Relaxed structures from a DFT study of the aqueous oxidation of the Si-Si bond of SiH2(OH)-Si(SiH3)(GeH3)2 (a cluster model of SiGe) by H2O2; 3 further explicit waters, multistep oxidation

They can include metastable forms and fragments. Learned potentials proposed many of the starting structures.

The reactants' complex (2 Ge, 20 H, 6 O and 3 Si atoms, singlet), relaxed in B3LYP-D4 in a continuum of water:
31
pbc="F F F"
O 0.586 1.789 -0.69
Si -0.963 1.539 -1.238
Si -1.819 -0.58 -0.723
Si -3.9 -0.764 -1.787
Ge -2.172 -0.857 1.632
Ge -0.388 -2.29 -1.604
O 1.306 2.26 1.847
O 1.008 1.215 2.792
O 3.881 1.899 1.235
O 1.789 -1.002 1.514
O 2.815 0.23 -0.71
H 4.379 1.384 1.889
H -1.868 2.589 -0.693
H -0.891 1.691 -2.713
H -4.501 -2.095 -1.508
H -4.843 0.281 -1.305
H -3.761 -0.617 -3.261
H -2.392 0.509 2.314
H -3.43 -1.72 1.877
H -0.98 -1.558 2.311
H -1.215 -3.522 -2.028
H 0.37 -1.772 -2.845
H 0.652 -2.754 -0.564
H 0.748 1.946 0.28
H 1.238 0.375 2.293
H 2.3 2.198 1.728
H 3.682 1.266 0.507
H 1.043 -1.565 1.259
H 2.178 -0.692 0.662
H 2.011 0.762 -0.925
H 3.136 -0.144 -1.544

The products' complex (2 Ge, 20 H, 6 O and 3 Si atoms, singlet), relaxed in B3LYP-D4 in a continuum of water:
31
pbc="F F F"
O 1.518 0.019 -2.271
Si 0.492 1.209 -1.803
Si -1.446 0.808 0.62
Si -1.101 1.862 2.688
Ge -1.992 -1.506 0.921
Ge -3.256 1.866 -0.55
O 3.977 -0.052 -0.967
O -0.018 0.946 -0.254
O 2.284 -0.163 1.227
O 0.776 -2.471 -1.844
O 1.672 -2.782 0.704
H 3.184 0.006 -1.548
H -0.711 1.265 -2.665
H 1.267 2.464 -1.855
H -0.819 3.311 2.505
H 0.044 1.245 3.41
H -2.326 1.713 3.518
H -1.037 -2.218 1.902
H -1.956 -2.253 -0.429
H -3.423 -1.613 1.49
H -4.454 2.019 0.409
H -2.841 3.268 -1.046
H -3.712 1.036 -1.767
H 4.467 0.768 -1.127
H 1.884 -1.848 0.962
H 1.078 -2.626 -0.91
H 1.512 0.28 0.83
H 2.986 -0.064 0.541
H -0.192 -2.521 -1.8
H 1.22 -0.938 -2.161
H 0.923 -3.029 1.268

An intermediate (2 Ge, 20 H, 6 O and 3 Si atoms, singlet), relaxed in B3LYP-D4 in a continuum of water:
31
pbc="F F F"
O 2.238 1.171 0.39
Si 1.598 -0.503 0.567
Si 0.041 -0.242 -1.229
Si 1.301 0.107 -3.175
Ge -1.38 1.677 -1.059
Ge -1.413 -2.08 -1.716
O 0.675 -2.127 0.817
O 1.285 -2.918 1.888
O -1.487 -1.16 2.063
O -1.165 1.199 2.88
O 0.583 2.636 1.82
H -1.268 0.228 2.486
H 2.859 -1.215 0.209
H 1.397 -0.213 2.012
H 0.449 0.473 -4.34
H 2.285 1.21 -2.974
H 2.072 -1.112 -3.546
H -0.582 2.998 -0.973
H -2.289 1.776 -2.308
H -2.307 1.608 0.174
H -0.632 -3.393 -1.946
H -2.429 -2.334 -0.578
H -2.239 -1.813 -3
H 1.89 -3.498 1.393
H -0.419 1.777 2.384
H -0.708 -1.576 1.589
H -2.228 -1.223 1.439
H 1.231 2.143 1.225
H -2.017 1.654 2.756
H 2.508 1.464 -0.493
H 0.15 3.287 1.246

An intermediate (2 Ge, 20 H, 6 O and 3 Si atoms, singlet), relaxed in B3LYP-D4 in a continuum of water:
31
pbc="F F F"
O -0.321 -0.199 -2.667
Si 0.925 0.925 -1.021
Si -1 0.82 0.325
Si -0.645 1.952 2.348
Ge -1.729 -1.399 0.842
Ge -2.791 1.934 -0.81
O 3.258 1.88 -0.26
O 1.916 1.622 0.254
O 2.394 -0.709 1.783
O 0.165 -2.775 -2.007
O 2.082 -2.782 -0.038
H -0.227 -1.168 -2.46
H 1.736 -0.259 -1.354
H 0.941 1.985 -2.052
H -0.212 3.355 2.117
H 0.383 1.274 3.182
H -1.911 1.988 3.13
H -2.844 -1.318 1.909
H -0.588 -2.265 1.408
H -2.314 -2.105 -0.398
H -4.071 1.919 0.052
H -2.428 3.403 -1.111
H -3.109 1.235 -2.151
H 3.276 2.854 -0.29
H 2.046 -3.585 0.503
H 0.822 -2.762 -1.266
H 1.722 -0.734 2.481
H 2.271 0.166 1.355
H -0.633 -3.17 -1.624
H -1.27 -0.039 -2.791
H 2.152 -2.04 0.61
